Relaxed crystal structures

LiCuO (I4/mmm), relaxed in PBE:
{"group": "I4/mmm", "cell": {"a": 8.502, "c": 3.874}, "sites": [["Li", "8i", 0.3503, 0, 0], ["Cu", "8h", 0.3416, 0.3416, 0], ["O", "8j", 0.191, 0.5, 0]]}

BaCuO (I4/mmm), relaxed in PBE:
{"group": "I4/mmm", "cell": {"a": 9.389, "c": 5.625}, "sites": [["Ba", "8i", 0.2948, 0, 0], ["Cu", "8h", 0.3603, 0.3603, 0], ["O", "8j", 0.2091, 0.5, 0]]}

LaCuO (I4/mmm), relaxed in PBE:
{"group": "I4/mmm", "cell": {"a": 12.486, "c": 3.283}, "sites": [["La", "8h", 0.1391, 0.1391, 0], ["Cu", "8i", 0.3969, 0, 0], ["O", "8j", 0.3361, 0.5, 0]]}

CsCuO (I4/mmm), relaxed in PBE:
{"group": "I4/mmm", "cell": {"a": 9.879, "c": 6.29}, "sites": [["Cs", "8i", 0.2994, 0, 0], ["Cu", "8h", 0.3685, 0.3685, 0], ["O", "8j", 0.2364, 0.5, 0]]}

KCuTe (I4/mmm), relaxed in PBE:
{"group": "I4/mmm", "cell": {"a": 12.088, "c": 6.968}, "sites": [["K", "8i", 0.2999, 0, 0], ["Cu", "8h", 0.3895, 0.3895, 0], ["Te", "8j", 0.2176, 0.5, 0]]}
